Relaxed structures: Ia-3 Dy2O3(110) on P-3m1 Pr2O2S(0001)

2 cells of Dy2O3(110) on 11 of Pr2O2S(0001), with [001] along [5-4-10]; the film is strained by +1.4% and −5.0% in the plane and +1.6% along its normal. The learned potential PET-MAD placed the film on the substrate, for up to three pairs of terminations. DFT then relaxed up to 6 Å on each side of the interface, with the rest of the substrate held and the rest of the film rigid, and the same atoms of each slab alone.

The interface (80 Dy, 186 O, 66 Pr and 33 S atoms), relaxed in r2SCAN+rVV10:
365
Lattice="-1.9985 10.3843 0 -13.9892 -3.4614 0 0 0 51.84" pbc="T T F"
O -13.994 -1.157 6.631
O -9.997 -1.157 6.631
O -6 -1.157 6.631
O -11.996 2.304 6.631
O -7.999 2.304 6.631
O -4.002 2.304 6.631
O -13.994 5.766 6.631
O -9.997 5.766 6.631
O -6 5.766 6.631
O -2.003 5.766 6.631
O -4.002 9.227 6.631
Pr -11.996 -2.31 7.216
Pr -13.995 1.151 7.216
Pr -9.998 1.151 7.216
Pr -6.001 1.151 7.216
Pr -2.004 1.151 7.216
Pr -11.996 4.613 7.216
Pr -7.999 4.613 7.216
Pr -4.003 4.613 7.216
Pr -9.998 8.074 7.216
Pr -6.001 8.074 7.216
Pr -2.004 8.074 7.216
S -11.995 0.001 9.198
S -7.998 0.001 9.198
S -4.002 0.001 9.198
S -0.005 0.001 9.198
S -13.994 3.462 9.198
S -9.997 3.462 9.198
S -6 3.462 9.198
S -2.003 3.462 9.198
S -11.995 6.924 9.198
S -7.998 6.924 9.198
S -4.001 6.924 9.198
Pr -13.995 -1.156 11.167
Pr -9.998 -1.156 11.167
Pr -6.002 -1.156 11.167
Pr -11.997 2.305 11.167
Pr -8 2.305 11.167
Pr -4.003 2.305 11.167
Pr -13.995 5.766 11.167
Pr -9.998 5.766 11.167
Pr -6.002 5.766 11.167
Pr -2.005 5.766 11.167
Pr -4.003 9.228 11.167
O -11.991 -2.308 11.819
O -13.989 1.154 11.819
O -9.992 1.154 11.819
O -5.995 1.154 11.819
O -1.998 1.154 11.819
O -11.991 4.615 11.819
O -7.994 4.615 11.819
O -3.997 4.615 11.819
O -9.992 8.077 11.819
O -5.995 8.077 11.819
O -1.998 8.077 11.819
O -13.989 -1.154 13.592
O -9.992 -1.154 13.592
O -5.995 -1.154 13.592
O -11.991 2.308 13.592
O -7.994 2.308 13.592
O -3.997 2.308 13.592
O -13.989 5.769 13.592
O -9.992 5.769 13.592
O -5.995 5.769 13.592
O -1.998 5.769 13.592
O -3.997 9.231 13.592
Pr -11.991 -2.308 14.215
Pr -13.989 1.154 14.215
Pr -9.992 1.154 14.215
Pr -5.995 1.154 14.215
Pr -1.998 1.154 14.215
Pr -11.991 4.615 14.215
Pr -7.994 4.615 14.215
Pr -3.997 4.615 14.215
Pr -9.992 8.077 14.215
Pr -5.995 8.077 14.215
Pr -1.998 8.077 14.215
S -11.991 0 16.138
S -7.994 0 16.138
S -3.997 0 16.138
S 0 0 16.138
S -13.989 3.461 16.138
S -9.992 3.461 16.138
S -5.995 3.461 16.138
S -1.998 3.461 16.138
S -11.991 6.923 16.138
S -7.994 6.923 16.138
S -3.997 6.923 16.138
Pr -13.989 -1.154 18.06
Pr -9.992 -1.154 18.06
Pr -5.995 -1.154 18.06
Pr -11.991 2.308 18.06
Pr -7.994 2.308 18.06
Pr -3.997 2.308 18.06
Pr -13.989 5.769 18.06
Pr -9.992 5.769 18.06
Pr -5.995 5.769 18.06
Pr -1.998 5.769 18.06
Pr -3.997 9.231 18.06
O -11.991 -2.308 18.683
O -13.989 1.154 18.683
O -9.992 1.154 18.683
O -5.995 1.154 18.683
O -1.998 1.154 18.683
O -11.991 4.615 18.683
O -7.994 4.615 18.683
O -3.997 4.615 18.683
O -9.992 8.077 18.683
O -5.995 8.077 18.683
O -1.998 8.077 18.683
O -13.989 -1.154 20.457
O -9.992 -1.154 20.457
O -5.995 -1.154 20.457
O -11.991 2.308 20.457
O -7.994 2.308 20.457
O -3.997 2.308 20.457
O -13.989 5.769 20.457
O -9.992 5.769 20.457
O -5.995 5.769 20.457
O -1.998 5.769 20.457
O -3.997 9.231 20.457
Pr -9.994 1.156 21.045
Pr -11.977 -2.341 21.106
Pr -14 1.139 21.069
Pr -1.968 1.146 21.099
Pr -5.971 1.176 21.068
Pr -11.997 4.645 21.094
Pr -7.994 4.638 21.095
Pr -4.01 4.606 21.092
Pr -10.004 8.049 21.102
Pr -6.003 8.08 21.085
Pr -2.008 8.1 21.073
S -7.965 0.006 22.896
S -15.938 6.918 22.922
S -11.943 -0.093 23.007
S -14.071 3.463 22.963
S -10.051 3.517 22.961
S -5.987 3.54 23.029
S -4.087 6.943 23.002
S -7.992 6.972 23.032
S -3.863 0.103 23.09
S -11.948 6.864 23.148
S -2.024 3.295 23.184
Pr -12.104 2.256 24.601
Pr -8.064 2.332 24.648
Pr -2.198 5.726 24.701
Pr -5.877 -0.975 24.761
Pr -3.785 9.258 24.931
Pr -9.727 -0.954 24.953
Pr -6.291 5.934 25.136
Pr -13.557 -1.203 25.242
Pr -14.117 5.694 25.259
O -6.104 1.257 25.358
Pr -4.16 2.452 25.377
O -10.106 1.362 25.491
O -2.049 7.812 25.491
O -11.439 -2.224 25.644
O -4.314 4.8 25.6
Pr -10.214 5.592 25.638
O -9.71 8.196 25.614
O -14.071 1.22 25.671
O -8.063 4.399 25.663
O -0.027 0.12 25.785
O -12.099 4.213 25.835
O -6.03 8.313 25.795
O -2.319 0.164 27.027
O -2.778 3.257 27.395
O -9.904 4.267 27.644
O -6.572 5.651 27.59
Dy -7.651 -1.797 27.735
O -13.181 -1.374 27.651
O -9.458 -0.71 27.722
Dy -1.119 4.97 27.69
O -11.07 6.793 27.683
Dy -10.995 -2.384 27.806
Dy -3.94 -0.961 27.794
O -6.007 -0.388 27.841
O -14.115 6.122 27.76
Dy -11.649 2.966 27.869
Dy -7.784 3.733 27.93
Dy -4.519 4.706 27.866
Dy -0.215 0.019 27.959
O -5.678 2.829 27.955
O -13.754 3.075 28.146
O -2.858 6.115 28.133
O -11.628 1.226 29.269
Dy -2.433 2.192 29.35
Dy -6.013 1.236 29.448
O -8.158 1.865 29.355
Dy -10.259 5.656 29.41
O -5.486 8.097 29.381
Dy -14.036 4.714 29.525
O -8.888 7.498 29.49
O -2.167 8.789 29.539
O -3.866 0.536 29.613
O -0.966 3.979 29.555
Dy -13.039 -0.549 29.711
Dy -6.907 6.433 29.708
Dy -9.707 0.301 29.791
O -11.799 4.113 29.753
O -11.137 -1.624 29.897
O -0.591 1.181 29.904
O -8.279 4.688 29.9
Dy -3.568 7.158 29.948
O -5.021 5.33 29.952
Dy -11.998 2.454 31.263
O -6.064 2.677 31.3
O -14.048 6.18 31.325
Dy -5.964 9.398 31.27
O -6.087 -0.177 31.4
O -2.821 3.034 31.364
O -14.11 3.279 31.42
O -10.763 6.541 31.411
Dy -8.213 3.054 31.467
Dy -2.237 9.991 31.508
O -8.991 -0.911 31.574
O -9.971 1.704 31.62
Dy -1.202 4.767 31.594
Dy -9.181 8.251 31.581
O -13.051 0.524 31.739
O -2.977 5.965 31.714
O -7.039 7.47 31.739
O -3.967 8.634 31.707
Dy -10.565 -2.612 31.801
Dy -4.595 4.29 31.822
O -0.502 1.165 33.089
Dy -5.783 1.261 33.141
O -8.496 4.626 33.089
Dy -13.777 4.722 33.141
O -3.765 0.199 33.159
O -11.759 3.661 33.159
O -11.167 -1.164 33.378
Dy -9.502 0.356 33.422
Dy -2.506 2.086 33.422
Dy -10.499 5.548 33.422
O -5.171 5.759 33.378
Dy -3.506 7.279 33.422
O -7.833 1.875 33.467
O -1.838 8.798 33.467
Dy -13.219 -0.55 33.702
O -1.247 3.974 33.684
Dy -7.223 6.373 33.702
O -9.241 7.435 33.684
O -4.507 3.008 33.754
O -12.501 6.47 33.754
O -5.933 0.216 35.147
Dy -8.418 3.318 35.054
O -13.927 3.677 35.147
Dy -2.422 10.24 35.054
O -9.019 -0.992 35.168
O -10.017 1.646 35.21
O -3.024 5.931 35.168
O -4.021 8.569 35.21
Dy -10.76 -2.36 35.334
Dy -3.81 -0.58 35.301
Dy -11.804 2.881 35.301
Dy -4.765 4.563 35.334
O -12.9 0.909 35.417
O -6.905 7.832 35.417
O -12.939 -2 35.511
O -2.225 1.101 35.458
O -10.219 4.562 35.458
O -6.944 4.923 35.511
Dy -7.022 -1.73 35.582
Dy -1.027 5.193 35.582
O -4.597 2.962 36.892
O -12.59 6.423 36.892
Dy -9.326 0.457 36.966
O -7.921 2.339 37.002
Dy -3.33 7.38 36.966
O -1.925 9.262 37.002
O -1.152 3.547 37.104
O -9.146 7.008 37.104
Dy -12.997 -0.512 37.218
Dy -6.006 1.222 37.217
Dy -13.999 4.683 37.217
Dy -7.002 6.411 37.218
O -10.852 -1.107 37.333
O -4.857 5.816 37.333
O -4.089 0.103 37.434
O -12.083 3.565 37.434
O -7.411 -0.52 37.542
Dy -2.684 1.984 37.469
Dy -10.678 5.446 37.469
O -1.416 6.402 37.542
O -13.055 0.978 38.925
Dy -4.985 4.171 38.853
Dy -12.979 7.632 38.853
O -7.059 7.901 38.925
O -13.096 -1.929 39.02
O -9.782 1.342 38.978
O -7.1 4.994 39.02
O -3.786 8.265 38.978
Dy -8.197 3.024 39.135
Dy -1.247 4.8 39.1
Dy -9.241 8.262 39.1
Dy -2.201 9.947 39.135
O -1.992 0.797 39.225
O -9.985 4.259 39.225
O -6.074 2.226 39.289
O -2.989 3.434 39.268
O -14.068 5.687 39.289
O -10.982 6.896 39.268
Dy -3.588 -0.875 39.381
Dy -11.582 2.586 39.381
O -10.755 -1.532 40.746
O -7.474 -0.553 40.667
Dy -12.765 -0.472 40.737
O -4.76 5.391 40.746
O -1.479 6.37 40.667
Dy -6.77 6.451 40.737
Dy -9.501 0.364 40.997
O -4.168 0.571 40.996
Dy -2.492 2.07 41.01
O -0.83 3.596 41.043
O -12.162 4.032 40.996
Dy -10.486 5.531 41.01
O -8.824 7.057 41.043
Dy -3.505 7.287 40.997
Dy -6.231 1.188 41.275
O -8.246 2.249 41.308
Dy -14.225 4.649 41.275
O -2.251 9.171 41.308
O -11.506 1.298 41.363
O -5.51 8.221 41.363
O -12.925 -1.546 42.736
Dy -1.409 5.006 42.659
O -6.93 5.377 42.736
Dy -9.403 8.468 42.659
O -2.014 0.749 42.807
O -3.025 3.371 42.754
O -10.008 4.21 42.807
O -11.018 6.832 42.754
Dy -10.806 -2.339 42.912
Dy -4.811 4.584 42.912
O -9.212 -0.634 43.006
Dy -3.751 -0.619 43.024
Dy -11.745 2.843 43.024
O -3.217 6.289 43.006
O -5.947 -0.259 43.117
O -5.939 2.613 43.078
O -13.941 3.202 43.117
O -13.932 6.074 43.078
Dy -8.06 3.41 43.358
Dy -2.065 10.333 43.358
O -11.534 1.182 44.443
O -5.538 8.105 44.443
Dy -2.268 2.185 44.518
O -0.906 4.036 44.534
Dy -10.262 5.646 44.518
O -8.9 7.498 44.534
Dy -13.019 -0.555 44.706
Dy -5.999 1.177 44.679
Dy -13.992 4.638 44.679
Dy -7.024 6.367 44.706
O -8.117 1.651 44.818
O -2.121 8.574 44.818
Dy -9.755 0.202 44.89
O -3.938 0.882 44.924
O -11.932 4.343 44.924
Dy -3.76 7.125 44.89
O -11.004 -1.587 44.995
O -5.009 5.336 44.995
O -0.402 1.282 45.076
O -8.396 4.743 45.076

The strained slab of Ia-3 Dy2O3(110) alone (80 Dy and 120 O atoms), relaxed in r2SCAN+rVV10:
200
Lattice="-1.9985 10.3843 0 -13.9892 -3.4614 0 0 0 30.72" pbc="T T F"
O -1.982 0.571 6.625
O -2.894 3.52 6.629
O -9.975 4.032 6.624
O -10.889 6.982 6.629
Dy -7.435 -1.795 6.666
O -12.818 -1.407 6.675
Dy -1.439 5.128 6.666
O -6.823 5.516 6.675
Dy -10.759 -2.242 6.883
O -5.817 -0.322 6.875
O -13.81 3.14 6.875
Dy -4.763 4.68 6.883
O -9.115 -0.627 7.008
Dy -3.703 -0.604 6.966
Dy -11.697 2.857 6.966
O -3.119 6.296 7.008
Dy -13.914 -3.293 7.124
Dy -7.919 3.629 7.124
O -5.834 2.841 7.152
O -13.828 6.302 7.152
O -11.532 1.251 8.348
Dy -2.327 2.215 8.275
Dy -10.321 5.677 8.275
O -5.536 8.174 8.348
O -0.901 4.131 8.474
O -8.895 7.593 8.474
Dy -6.019 1.236 8.567
O -8.139 1.885 8.559
Dy -14.013 4.698 8.567
O -2.144 8.808 8.559
Dy -12.961 -0.47 8.677
O -3.833 0.608 8.747
O -11.827 4.069 8.747
Dy -6.966 6.453 8.676
O -11.041 -1.575 8.939
O -5.046 5.348 8.939
Dy -9.616 0.293 8.957
O -0.387 1.263 8.974
O -8.381 4.724 8.973
Dy -3.621 7.215 8.957
Dy -11.97 2.464 10.345
Dy -5.974 9.387 10.345
O -6.04 2.699 10.379
O -2.761 3.056 10.39
O -14.034 6.16 10.379
O -10.755 6.518 10.39
O -6.084 -0.191 10.476
O -14.078 3.27 10.476
Dy -8.202 3.086 10.557
Dy -1.185 4.76 10.61
Dy -9.178 8.221 10.609
Dy -2.207 10.008 10.557
O -8.956 -0.929 10.7
O -9.955 1.727 10.734
O -2.961 5.994 10.7
O -3.96 8.65 10.734
O -13.026 0.531 10.762
Dy -4.556 4.3 10.837
O -7.031 7.454 10.762
Dy -12.55 7.762 10.837
O -0.481 1.175 12.134
O -8.474 4.636 12.134
O -3.743 0.209 12.205
Dy -5.761 1.271 12.187
O -11.737 3.67 12.205
Dy -13.755 4.732 12.187
O -11.145 -1.154 12.424
O -5.15 5.768 12.424
Dy -9.48 0.366 12.468
O -7.811 1.885 12.513
Dy -2.484 2.096 12.467
Dy -10.477 5.558 12.467
Dy -3.484 7.289 12.468
O -1.816 8.808 12.513
Dy -13.197 -0.54 12.748
O -1.225 3.984 12.73
Dy -7.201 6.383 12.748
O -9.219 7.445 12.73
O -4.485 3.018 12.8
O -12.479 6.479 12.8
Dy -8.396 3.327 14.1
Dy -2.4 10.25 14.1
O -8.997 -0.982 14.213
O -5.911 0.226 14.193
O -13.905 3.687 14.193
O -3.002 5.94 14.213
Dy -3.788 -0.57 14.347
O -9.995 1.656 14.256
Dy -11.782 2.891 14.347
O -4 8.579 14.256
Dy -10.738 -2.35 14.38
Dy -4.743 4.572 14.38
O -12.879 0.919 14.463
O -2.203 1.111 14.504
O -10.197 4.572 14.504
O -6.883 7.842 14.463
O -12.917 -1.99 14.557
Dy -7.001 -1.72 14.628
O -6.922 4.933 14.557
Dy -1.005 5.203 14.628
O -4.575 2.972 15.938
O -12.569 6.433 15.938
Dy -9.304 0.467 16.011
O -7.899 2.349 16.048
Dy -3.308 7.39 16.011
O -1.903 9.271 16.048
O -1.13 3.557 16.149
O -9.124 7.018 16.149
Dy -12.975 -0.502 16.264
Dy -5.984 1.231 16.263
Dy -13.977 4.693 16.263
Dy -6.98 6.421 16.264
O -10.83 -1.097 16.379
O -4.835 5.826 16.379
O -4.067 0.113 16.48
Dy -2.663 1.994 16.515
O -12.061 3.574 16.48
Dy -10.656 5.456 16.515
O -7.389 -0.511 16.588
O -1.394 6.412 16.588
Dy -4.963 4.181 17.899
Dy -12.957 7.642 17.899
O -13.033 0.988 17.971
O -9.76 1.352 18.024
O -7.038 7.911 17.971
O -3.764 8.275 18.024
O -13.074 -1.919 18.066
Dy -1.225 4.81 18.146
O -7.079 5.004 18.066
Dy -9.219 8.271 18.146
Dy -8.175 3.034 18.181
Dy -2.179 9.957 18.181
O -1.97 0.807 18.271
O -6.052 2.236 18.335
O -2.967 3.444 18.314
O -9.963 4.269 18.271
O -14.046 5.697 18.335
O -10.961 6.905 18.314
Dy -3.567 -0.865 18.427
Dy -11.56 2.596 18.427
O -7.453 -0.543 19.713
O -1.457 6.38 19.713
O -10.733 -1.522 19.792
Dy -12.743 -0.462 19.783
O -4.738 5.401 19.792
Dy -6.748 6.461 19.783
Dy -9.479 0.374 20.043
O -4.146 0.58 20.042
O -12.14 4.042 20.042
Dy -3.483 7.297 20.043
Dy -2.47 2.08 20.056
O -0.808 3.606 20.089
Dy -10.464 5.541 20.056
O -8.802 7.067 20.089
Dy -6.209 1.198 20.321
Dy -14.203 4.659 20.321
O -11.484 1.308 20.409
O -8.225 2.258 20.354
O -5.488 8.231 20.409
O -2.229 9.181 20.354
Dy -1.387 5.016 21.704
Dy -9.381 8.477 21.704
O -12.903 -1.536 21.781
O -3.003 3.38 21.8
O -6.908 5.386 21.781
O -10.996 6.842 21.8
O -1.993 0.759 21.853
O -9.986 4.22 21.853
Dy -10.784 -2.329 21.958
Dy -4.789 4.594 21.958
O -9.19 -0.624 22.052
Dy -3.729 -0.609 22.07
O -5.917 2.623 22.124
Dy -11.723 2.853 22.07
O -13.911 6.084 22.124
O -3.195 6.299 22.052
O -5.925 -0.25 22.163
O -13.919 3.212 22.163
Dy -8.038 3.42 22.404
Dy -2.043 10.342 22.404
O -11.512 1.192 23.489
O -5.517 8.115 23.489
Dy -2.247 2.194 23.564
O -0.884 4.046 23.58
Dy -10.24 5.656 23.564
O -8.878 7.508 23.58
Dy -5.977 1.187 23.725
Dy -13.97 4.648 23.725
Dy -12.997 -0.546 23.752
Dy -7.002 6.377 23.752
Dy -9.733 0.212 23.936
O -8.095 1.661 23.864
Dy -3.738 7.135 23.936
O -2.099 8.584 23.864
O -10.982 -1.577 24.041
O -3.916 0.891 23.97
O -11.91 4.353 23.97
O -4.987 5.346 24.041
O -0.38 1.291 24.122
O -8.374 4.753 24.122

The interface (80 Dy, 186 O, 66 Pr and 33 S atoms), relaxed in r2SCAN+rVV10:
365
Lattice="-1.9985 10.3843 0 -13.9892 -3.4614 0 0 0 51.84" pbc="T T F"
O -13.994 -1.157 6.629
O -9.997 -1.157 6.629
O -6 -1.157 6.629
O -11.996 2.304 6.629
O -7.999 2.304 6.629
O -4.002 2.304 6.629
O -13.994 5.766 6.629
O -9.997 5.766 6.629
O -6 5.766 6.629
O -2.003 5.766 6.629
O -4.002 9.227 6.629
Pr -11.996 -2.31 7.215
Pr -13.995 1.151 7.215
Pr -9.998 1.151 7.215
Pr -6.001 1.151 7.215
Pr -2.004 1.151 7.215
Pr -11.996 4.613 7.215
Pr -7.999 4.613 7.215
Pr -4.003 4.613 7.215
Pr -9.998 8.074 7.215
Pr -6.001 8.074 7.215
Pr -2.004 8.074 7.215
S -11.995 0.001 9.197
S -7.998 0.001 9.197
S -4.002 0.001 9.197
S -0.005 0.001 9.197
S -13.994 3.462 9.197
S -9.997 3.462 9.197
S -6 3.462 9.197
S -2.003 3.462 9.197
S -11.995 6.924 9.197
S -7.998 6.924 9.197
S -4.001 6.924 9.197
Pr -13.995 -1.156 11.165
Pr -9.998 -1.156 11.165
Pr -6.002 -1.156 11.165
Pr -11.997 2.305 11.165
Pr -8 2.305 11.165
Pr -4.003 2.305 11.165
Pr -13.995 5.766 11.165
Pr -9.998 5.766 11.165
Pr -6.002 5.766 11.165
Pr -2.005 5.766 11.165
Pr -4.003 9.228 11.165
O -11.991 -2.308 11.817
O -13.989 1.154 11.817
O -9.992 1.154 11.817
O -5.995 1.154 11.817
O -1.998 1.154 11.817
O -11.991 4.615 11.817
O -7.994 4.615 11.817
O -3.997 4.615 11.817
O -9.992 8.077 11.817
O -5.995 8.077 11.817
O -1.998 8.077 11.817
O -13.989 -1.154 13.591
O -9.992 -1.154 13.591
O -5.995 -1.154 13.591
O -11.991 2.308 13.591
O -7.994 2.308 13.591
O -3.997 2.308 13.591
O -13.989 5.769 13.591
O -9.992 5.769 13.591
O -5.995 5.769 13.591
O -1.998 5.769 13.591
O -3.997 9.231 13.591
Pr -11.991 -2.308 14.214
Pr -13.989 1.154 14.214
Pr -9.992 1.154 14.214
Pr -5.995 1.154 14.214
Pr -1.998 1.154 14.214
Pr -11.991 4.615 14.214
Pr -7.994 4.615 14.214
Pr -3.997 4.615 14.214
Pr -9.992 8.077 14.214
Pr -5.995 8.077 14.214
Pr -1.998 8.077 14.214
S -11.991 0 16.136
S -7.994 0 16.136
S -3.997 0 16.136
S 0 0 16.136
S -13.989 3.461 16.136
S -9.992 3.461 16.136
S -5.995 3.461 16.136
S -1.998 3.461 16.136
S -11.991 6.923 16.136
S -7.994 6.923 16.136
S -3.997 6.923 16.136
Pr -13.989 -1.154 18.059
Pr -9.992 -1.154 18.059
Pr -5.995 -1.154 18.059
Pr -11.991 2.308 18.059
Pr -7.994 2.308 18.059
Pr -3.997 2.308 18.059
Pr -13.989 5.769 18.059
Pr -9.992 5.769 18.059
Pr -5.995 5.769 18.059
Pr -1.998 5.769 18.059
Pr -3.997 9.231 18.059
O -11.991 -2.308 18.682
O -13.989 1.154 18.682
O -9.992 1.154 18.682
O -5.995 1.154 18.682
O -1.998 1.154 18.682
O -11.991 4.615 18.682
O -7.994 4.615 18.682
O -3.997 4.615 18.682
O -9.992 8.077 18.682
O -5.995 8.077 18.682
O -1.998 8.077 18.682
O -13.989 -1.154 20.455
O -9.992 -1.154 20.455
O -5.995 -1.154 20.455
O -11.991 2.308 20.455
O -7.994 2.308 20.455
O -3.997 2.308 20.455
O -13.989 5.769 20.455
O -9.992 5.769 20.455
O -5.995 5.769 20.455
O -1.998 5.769 20.455
O -3.997 9.231 20.455
Pr -11.999 -2.294 21.098
Pr -14 1.118 21.1
Pr -9.999 1.142 21.072
Pr -6 1.169 21.088
Pr -1.996 1.177 21.101
Pr -11.986 4.622 21.05
Pr -7.969 4.637 21.076
Pr -3.966 4.589 21.103
Pr -10.002 8.081 21.091
Pr -6.015 8.066 21.078
Pr -2.006 8.072 21.068
S -9.908 3.505 22.884
S -11.936 -0.054 23.029
S -4.016 0.023 23.029
S -14.036 3.409 22.984
S -1.99 3.45 22.983
S -12.044 6.954 22.989
S -8.031 6.99 22.988
S -8.071 0.052 23.054
S -5.877 3.539 23.094
S -3.956 6.729 23.15
S -2.07 10.359 23.057
Pr -11.796 2.334 24.618
Pr -4.12 9.041 24.722
Pr -14.055 5.695 24.777
Pr -10.097 5.742 24.791
Pr -6.239 -0.951 24.972
Pr -7.832 2.441 24.953
Pr -3.792 2.19 25.091
Pr -6.137 5.806 25.105
Pr -10.119 -1.123 25.242
Pr -1.657 5.688 25.159
O -12.052 4.522 25.423
O -8.11 4.768 25.402
O -5.84 1.294 25.571
O -10.141 7.964 25.592
O -6.341 8.188 25.576
O -13.523 1.257 25.685
O -9.901 1.47 25.719
O -11.87 -2.616 25.77
Pr -14.175 -1.445 25.934
O -2.094 3.568 25.926
O -2.103 8.416 25.852
O -2.027 0.544 26.046
O -4.717 4.587 26.643
O -7.673 2.713 27.283
O -6.691 -0.86 27.513
O -10.073 -1.579 27.568
O -1.314 5.988 27.615
O -13.617 -2.852 27.815
Dy -13.307 1.476 27.824
Dy -10.128 7.752 27.845
O -4.712 7.839 27.816
Dy -6.806 8.406 27.778
Dy -3.127 9.411 27.844
Dy -9.638 2.316 27.91
Dy -5.775 3.186 28.038
Dy -2.575 4.06 27.962
Dy -13.441 7.131 28.028
O -3.787 2.263 28.108
O -14.515 -0.251 28.18
O -11.295 0.91 28.186
O -11.482 6.052 28.21
O -8.074 6.747 28.168
Dy -10.358 -0.478 29.531
O -9.757 3.88 29.491
Dy -4.44 6.549 29.529
Dy -6.963 0.005 29.602
O -1.78 0.373 29.57
O -8.837 1.196 29.607
O -12.944 2.78 29.598
Dy -14.042 -1.729 29.746
O -4.8 -0.828 29.655
Dy -15.05 3.498 29.7
O -5.938 4.794 29.664
O -2.821 8.184 29.695
Dy -8.088 5.301 29.777
O -13.932 5.484 29.766
O -11.844 -2.063 29.898
O -8.46 -1.668 29.86
Dy -11.799 4.711 29.919
O -2.746 5.261 29.914
Dy -3.784 1.139 29.994
O -5.928 1.927 29.956
O -14.193 -0.041 31.276
O -8.206 6.853 31.307
Dy -9.467 2.438 31.377
O -4.928 7.46 31.42
Dy -3.493 9.384 31.406
O -10.878 0.578 31.459
O -3.642 2.805 31.51
O -11.658 6.289 31.518
Dy -12.786 1.719 31.635
Dy -5.79 3.398 31.611
Dy -13.809 6.839 31.61
O -7.936 4.029 31.733
Dy -6.827 8.649 31.702
O -13.953 -2.909 31.761
O -6.732 -0.64 31.837
O -14.746 2.808 31.833
O -11.35 3.445 31.93
Dy -2.119 4.378 31.892
Dy -10.121 7.856 31.882
O -3.385 -0.048 32.005
Dy -13.813 -1.262 33.27
O -5.743 1.931 33.342
O -13.737 5.392 33.342
Dy -7.818 5.661 33.27
O -11.698 -2.085 33.436
O -9.017 1.567 33.395
O -5.702 4.838 33.436
O -3.021 8.49 33.395
Dy -3.562 1.57 33.517
Dy -11.556 5.032 33.517
O -8.813 -1.35 33.642
Dy -10.602 -0.115 33.551
O -2.817 5.573 33.642
Dy -4.606 6.808 33.551
O -12.724 0.683 33.705
O -1.82 2.936 33.685
O -9.814 6.398 33.685
O -6.729 7.606 33.705
Dy -7.216 0.323 33.798
Dy -15.21 3.784 33.798
O -3.307 0.014 35.098
O -11.301 3.475 35.098
O -14.034 -2.482 35.168
Dy -6.021 3.379 35.15
O -8.039 4.441 35.168
Dy -14.015 6.84 35.15
O -6.632 -1.119 35.387
O -14.626 2.342 35.387
Dy -9.298 2.553 35.431
Dy -2.302 4.284 35.431
Dy -10.296 7.745 35.431
Dy -3.303 9.476 35.431
O -3.971 2.764 35.476
O -11.964 6.226 35.476
O -10.557 0.666 35.693
Dy -12.574 1.728 35.711
O -4.561 7.589 35.693
Dy -6.579 8.651 35.711
O -7.297 1.631 35.764
O -15.291 5.093 35.764
Dy -3.386 1.322 37.063
Dy -11.38 4.784 37.063
O -11.866 -2.499 37.157
O -8.78 -1.291 37.177
O -1.787 2.993 37.219
O -5.87 4.424 37.157
O -2.784 5.632 37.177
O -9.781 6.455 37.219
Dy -13.989 -1.703 37.31
Dy -7.039 0.077 37.343
Dy -15.033 3.538 37.343
Dy -7.993 5.22 37.31
O -12.892 0.269 37.426
O -6.897 7.192 37.426
O -4.86 -0.283 37.52
O -1.585 0.078 37.467
O -12.854 3.178 37.52
O -9.579 3.539 37.467
Dy -10.777 -0.553 37.592
Dy -4.781 6.37 37.592
O -7.207 1.678 38.902
O -15.201 5.139 38.902
O -3.883 2.301 39.012
Dy -2.478 4.182 38.975
O -11.877 5.762 39.012
Dy -10.472 7.644 38.975
O -10.652 1.093 39.113
O -4.656 8.016 39.113
Dy -12.796 1.69 39.227
Dy -5.798 3.418 39.227
Dy -13.792 6.879 39.227
Dy -6.801 8.613 39.227
O -6.947 -1.176 39.342
O -14.94 2.285 39.342
O -13.71 -2.386 39.443
O -7.714 4.537 39.443
Dy -9.119 2.655 39.478
Dy -3.124 9.578 39.478
O -10.388 -1.763 39.551
O -4.392 5.16 39.551
O -12.728 0.179 40.913
Dy -6.817 0.496 40.863
Dy -14.81 3.958 40.863
O -6.732 7.102 40.913
O -4.692 -0.345 41.003
O -12.686 3.116 41.003
O -1.997 3.278 40.974
O -9.991 6.739 40.974
Dy -10.534 -0.159 41.108
Dy -3.603 1.617 41.135
Dy -11.597 5.079 41.135
Dy -4.538 6.764 41.108
O -1.812 0.381 41.261
O -8.811 1.232 41.298
O -5.724 2.451 41.329
O -9.805 3.843 41.261
O -13.718 5.912 41.329
O -2.816 8.155 41.298
Dy -14.206 -1.435 41.369
Dy -8.21 5.488 41.369
O -10.275 -1.729 42.715
O -7.026 -0.779 42.703
Dy -12.986 1.635 42.707
O -15.02 2.682 42.703
O -4.279 5.194 42.715
Dy -6.99 8.558 42.707
O -13.64 -2.855 43.033
O -10.966 0.987 43.049
O -7.645 4.068 43.033
Dy -2.285 4.266 43.036
Dy -10.279 7.727 43.036
O -4.97 7.91 43.049
Dy -9.323 2.518 43.165
Dy -3.327 9.441 43.165
O -3.541 2.358 43.3
O -11.534 5.819 43.3
O -14.264 -0.108 43.368
Dy -5.588 3.438 43.431
O -8.268 6.815 43.368
Dy -13.582 6.9 43.431
O -4.823 -0.738 44.631
Dy -10.29 -0.504 44.592
O -12.816 2.724 44.631
Dy -4.295 6.418 44.592
O -8.78 1.113 44.692
O -2.784 8.036 44.692
Dy -14.004 -1.66 44.804
Dy -6.999 -0.02 44.777
Dy -14.993 3.442 44.777
Dy -8.008 5.262 44.804
O -1.741 0.542 44.928
O -9.735 4.003 44.928
O -8.468 -1.693 45.007
Dy -3.827 1.058 45.026
O -5.817 1.893 44.953
Dy -11.821 4.519 45.026
O -2.472 5.23 45.007
O -13.81 5.355 44.953
O -11.933 -1.841 45.105
O -5.938 5.081 45.105
